Relaxed surfaces of ZnF2 (Pbcn)

Miller indices refer to the conventional cell with roughly a = 4.7 Å, b = 5.6 Å, c = 5.1 Å. A slab's termination, or an adsorbate's site, needn't be the most stable one. Unless it was free, the lattice is the bulk crystal's, which may come from another functional.

A (010) slab (16 F and 8 Zn atoms), relaxed in r2SCAN+rVV10:
24
Lattice="4.6516 0 0 0 5.1212 0 0 0 23.9627" pbc="T T F"
F 3.463 2.722 6.972
F 1.188 4.96 6.972
Zn 2.326 1.28 7.456
Zn 0 3.841 8.139
F 3.579 0.333 8.585
F 1.072 2.227 8.585
F 3.56 2.943 9.77
F 1.091 4.739 9.77
Zn 0 1.28 10.124
Zn 2.326 3.841 11.033
F 3.407 0.402 11.377
F 1.245 2.159 11.377
F 3.407 2.962 12.586
F 1.245 4.72 12.586
Zn 2.326 1.28 12.929
Zn 0 3.841 13.839
F 3.56 0.383 14.193
F 1.091 2.178 14.193
F 3.579 2.894 15.377
F 1.072 4.788 15.377
Zn 0 1.28 15.824
Zn 2.326 3.841 16.507
F 3.463 0.162 16.99
F 1.188 2.399 16.99

A (110) slab (24 F and 12 Zn atoms), relaxed in r2SCAN+rVV10:
36
Lattice="5.1212 0 0 0 7.307 0 0 0 23.5799" pbc="T T F"
F 0.309 3.052 7.032
F 2.251 6.705 7.032
F 4.7 0.376 7.707
F 2.982 4.03 7.707
Zn 3.922 2.19 7.793
Zn 3.76 5.843 7.793
F 2.199 1.712 8.581
F 0.362 5.365 8.581
Zn 1.269 3.582 8.689
Zn 1.292 7.236 8.689
F 4.761 2.69 9.559
F 2.921 6.344 9.559
F 0.417 0.15 10.502
F 2.143 3.803 10.502
F 2.978 1.178 11.334
Zn 3.828 2.965 11.283
F 4.704 4.831 11.334
Zn 3.854 6.619 11.283
F 0.417 2.476 12.246
F 2.143 6.129 12.246
Zn 1.267 0.688 12.297
Zn 1.293 4.342 12.297
F 2.978 3.504 13.078
F 4.704 7.157 13.078
F 2.2 0.963 14.021
F 0.361 4.617 14.021
Zn 3.829 0.071 14.891
Zn 3.853 3.725 14.891
F 4.76 1.942 14.999
F 2.922 5.595 14.999
Zn 1.361 1.464 15.787
Zn 1.199 5.117 15.787
F 2.14 3.277 15.872
F 0.421 6.931 15.872
F 2.87 0.602 16.548
F 4.812 4.255 16.548

A (021) slab (40 F and 20 Zn atoms), relaxed in r2SCAN+rVV10:
60
Lattice="4.6516 0 0 0 11.6902 0 0 0 25.5841" pbc="T T F"
F 0.704 4.861 6.883
F 1.622 10.706 6.883
F 1.036 1.987 7.013
F 1.289 7.832 7.013
Zn 2.181 0.625 7.729
Zn 0.145 6.47 7.729
Zn 0.077 3.376 7.963
Zn 2.249 9.221 7.963
F 3.359 2.051 8.586
F 3.526 5.02 8.573
F 3.619 7.896 8.586
F 3.451 10.865 8.573
F 1.229 0.686 9.513
F 1.097 6.531 9.513
F 1.24 3.56 9.58
F 1.086 9.406 9.58
Zn 2.372 5.149 10.155
Zn 4.605 10.994 10.155
Zn 2.334 2.069 10.476
Zn 4.644 7.915 10.476
F 3.446 3.643 11.055
F 3.532 9.488 11.055
F 3.552 0.686 11.187
F 3.425 6.531 11.187
F 1.291 5.16 11.932
F 1.034 11.005 11.932
F 1.092 2.18 12.044
F 1.233 8.025 12.044
Zn 0.021 3.794 12.618
Zn 2.305 9.639 12.618
Zn 4.631 0.693 12.966
Zn 2.347 6.539 12.966
F 3.559 2.307 13.54
F 3.418 8.152 13.54
F 3.617 5.172 13.652
F 3.36 11.017 13.652
F 1.099 3.801 14.397
F 1.226 9.646 14.397
F 1.206 0.844 14.529
F 1.12 6.689 14.529
Zn 2.318 2.418 15.108
Zn 0.008 8.263 15.108
Zn 0.046 5.183 15.429
Zn 2.28 11.028 15.429
F 3.411 0.927 16.004
F 3.566 6.772 16.004
F 3.423 3.801 16.071
F 3.554 9.646 16.071
F 1.293 2.436 16.998
F 1.2 5.312 17.012
F 1.033 8.281 16.998
F 1.126 11.157 17.012
Zn 4.575 1.111 17.621
Zn 2.403 6.956 17.621
Zn 2.471 3.862 17.855
Zn 4.506 9.707 17.855
F 3.615 2.5 18.571
F 3.362 8.345 18.571
F 3.03 5.471 18.701
F 3.948 11.316 18.701

A (111) slab (32 F and 16 Zn atoms), relaxed in r2SCAN+rVV10:
48
Lattice="6.9184 0 0 3.1275 6.6038 0 0 0 25.2427" pbc="T T F"
F 3.259 6.118 7.06
F 7.447 5.785 7.349
F 5.279 3.835 7.485
Zn 5.635 0.465 8.006
F 2.208 3.424 7.952
Zn 7.123 4.012 7.981
F 7.082 1.916 8.194
Zn 3.782 4.735 8.305
Zn 2.089 1.514 8.575
F 4.122 1.521 8.796
F 5.138 6.252 9.086
F 9.324 5.871 9.522
F 7.024 4.236 9.951
F 4.284 3.992 10.187
F 2.1 2.107 10.491
Zn 4.103 2.141 10.846
Zn 5.615 5.429 10.873
F 6.07 1.7 10.962
F 3.977 0.115 11.241
Zn 7.5 2.996 11.45
Zn 9.085 6.269 11.417
F 4.162 6.331 11.864
F 8.908 4.4 12.047
F 6.121 4.183 12.42
F 3.925 2.421 12.823
F 1.138 2.204 13.195
F 5.884 0.272 13.378
Zn 0.961 0.334 13.826
Zn 2.546 3.608 13.793
F 6.068 6.489 14.002
F 3.976 4.904 14.281
Zn 4.43 1.175 14.37
Zn 5.943 4.463 14.397
F 7.946 4.497 14.752
F 5.762 2.612 15.056
F 3.021 2.368 15.292
F 0.722 0.733 15.721
F 4.908 0.351 16.157
F 5.924 5.083 16.446
Zn 7.957 5.089 16.667
Zn 6.264 1.869 16.938
F 2.963 4.687 17.049
Zn 4.411 6.139 17.237
Zn 2.923 2.591 17.261
F 7.838 3.18 17.291
F 4.767 2.769 17.758
F 2.599 0.818 17.894
F 6.787 0.486 18.183

A (221) slab (56 F and 28 Zn atoms), relaxed in r2SCAN+rVV10:
84
Lattice="7.307 0 0 -2.9612 10.8525 0 0 0 26.6939" pbc="T T F"
F 6.747 1.145 7.086
F 5.481 3.448 7.928
F 4.043 0.883 7.963
F 0.14 9.174 8.09
F 1.726 1.881 8.338
Zn 2.86 10.846 8.284
Zn -0.138 2.609 8.364
F 2.736 4.413 8.391
Zn -0.778 10.823 8.364
Zn 3.74 2.812 8.464
F -2.56 9.996 8.594
F 3.831 7.238 8.709
F 1.053 6.694 9.551
F 2.4 9.49 9.596
F 6.329 1.336 9.705
F 0.182 4.07 9.692
Zn 2.916 5.859 9.685
Zn -0.716 5.848 9.962
Zn 4.279 8.608 10.029
Zn 0.624 8.655 9.959
F 4.849 5.051 10.221
F -1.205 7.753 10.197
F -0.259 10.513 10.278
F 3.828 2.39 10.395
F 2.471 4.608 11.271
F 3.376 7.259 11.265
F 1.166 1.881 11.356
F 4.494 10.011 11.473
Zn 2.953 1.047 11.64
Zn 6.607 1.007 11.616
Zn 0.726 3.802 11.73
Zn 4.342 3.833 11.757
F 6.139 2.979 11.94
F -0.182 5.606 11.88
F 4.819 0.257 12.012
F 0.855 8.429 11.982
F 3.426 2.491 12.992
F -1.777 7.896 13.041
F 4.528 5.236 13.133
F -0.491 10.61 13.105
Zn 0.014 7.078 13.232
Zn 3.643 7.065 13.203
Zn -2.258 9.806 13.491
Zn 1.37 9.793 13.462
F -0.182 0.783 13.561
F 1.875 6.262 13.588
F 0.92 3.529 13.702
F 3.162 8.976 13.653
F -0.473 5.762 14.682
F 0.529 8.443 14.712
F 4.528 0.413 14.814
F 5.514 3.04 14.754
Zn 0.004 2.187 14.937
Zn 3.62 2.217 14.964
Zn 1.393 4.972 15.054
Zn 5.046 5.013 15.078
F 4.198 6.861 15.221
F 3.18 4.138 15.338
F 1.875 1.411 15.423
F -1.991 9.613 15.429
F 0.518 3.63 16.299
F 1.644 6.358 16.416
F 6.804 0.968 16.473
F 2.589 9.118 16.497
Zn 5.062 0.171 16.731
Zn 0.76 8.217 16.735
Zn 4.412 8.263 16.665
Zn 1.429 0.16 17.009
F 4.164 1.949 17.002
F 5.324 4.684 16.989
F -1.015 7.382 17.098
F 0.332 10.177 17.143
F -2.446 9.633 17.985
F 3.945 6.876 18.1
Zn 0.606 3.207 18.23
F 1.61 1.606 18.303
Zn 4.484 3.41 18.33
Zn 2.162 6.049 18.33
F 2.62 4.138 18.355
Zn -1.476 6.026 18.41
F 1.245 7.698 18.604
F 0.302 5.136 18.731
F 6.171 2.571 18.766
F 4.906 4.874 19.608

A (011) slab (24 F and 12 Zn atoms), relaxed in r2SCAN+rVV10:
36
Lattice="4.6516 0 0 0 7.6146 0 0 0 24.8589" pbc="T T F"
F 1.676 0.434 6.831
F 3.532 5.036 7.479
Zn 2.462 6.518 7.633
F 1.077 3.336 7.752
Zn 2.184 1.846 8.082
F 3.578 0.343 8.464
F 1.04 6.103 8.892
Zn 4.624 4.326 9.029
F 3.346 2.842 9.404
F 1.252 1.262 9.774
Zn 4.61 7.396 10.051
F 3.497 5.695 10.222
F 1.168 3.983 10.672
Zn 2.289 2.307 11.144
F 3.524 0.772 11.423
Zn 2.265 5.309 11.733
F 1.025 6.859 11.679
F 3.365 3.625 12.197
F 1.039 1.905 12.662
Zn 4.591 0.22 13.126
F 3.351 6.285 13.179
F 1.198 4.757 13.436
Zn 4.614 3.223 13.715
F 3.494 1.546 14.187
F 1.171 7.449 14.637
Zn 2.284 5.748 14.808
F 3.577 4.267 15.085
F 1.02 2.687 15.455
Zn 2.298 1.204 15.83
F 3.366 7.041 15.967
F 1.252 5.186 16.395
Zn 4.51 3.683 16.777
F 3.403 2.194 17.107
Zn 0.137 6.626 17.226
F 1.206 0.493 17.38
F 4.002 5.096 18.028

A (120) slab (40 F and 20 Zn atoms), relaxed in r2SCAN+rVV10:
60
Lattice="5.1212 0 0 0 10.8768 0 0 0 26.0453" pbc="T T F"
F 5.016 1.758 6.97
F 0.46 4.574 7.14
Zn 4.139 3.416 7.551
Zn 1.342 1.103 7.991
F 2.368 2.778 8.031
F 3.133 5.207 8.109
F 2.797 10.812 8.099
F 2.234 7.934 8.38
Zn 3.793 6.93 8.796
Zn 1.401 4.533 8.872
F 4.704 8.685 9.3
F 4.917 3.288 9.399
F 0.385 6.175 9.409
F 0.318 0.546 9.546
Zn 3.73 10.372 9.77
Zn 1.281 7.913 10.12
F 2.875 1.268 10.538
F 2.188 4.034 10.639
F 2.928 6.763 10.611
F 2.108 9.621 10.692
Zn 3.848 2.942 11.037
Zn 1.22 0.434 11.434
F 4.63 10.275 11.696
F 4.714 4.681 11.811
F 0.405 2.18 11.878
F 0.395 7.497 11.882
Zn 3.856 6.402 12.312
Zn 1.295 3.918 12.565
F 2.974 2.835 12.89
F 2.136 5.636 13.041
F 2.985 8.16 13.004
F 2.148 0.084 13.155
Zn 3.826 9.879 13.481
Zn 1.266 7.394 13.733
F 4.716 0.739 14.167
F 4.726 6.299 14.164
F 0.407 9.115 14.234
F 0.491 3.522 14.35
Zn 3.901 2.486 14.611
Zn 1.274 10.854 15.008
F 3.013 4.176 15.353
F 2.193 7.034 15.434
F 2.934 9.763 15.406
F 2.246 1.652 15.507
Zn 3.841 5.883 15.925
Zn 1.391 3.424 16.275
F 4.803 2.373 16.499
F 4.736 7.621 16.636
F 0.205 10.508 16.647
F 0.418 5.111 16.745
Zn 1.328 6.867 17.249
Zn 3.72 9.263 17.173
F 2.887 5.862 17.665
F 2.325 2.984 17.947
F 1.988 8.589 17.936
F 2.753 0.141 18.014
Zn 3.78 1.816 18.054
Zn 0.982 10.38 18.494
F 4.661 9.222 18.906
F 0.105 1.161 19.075
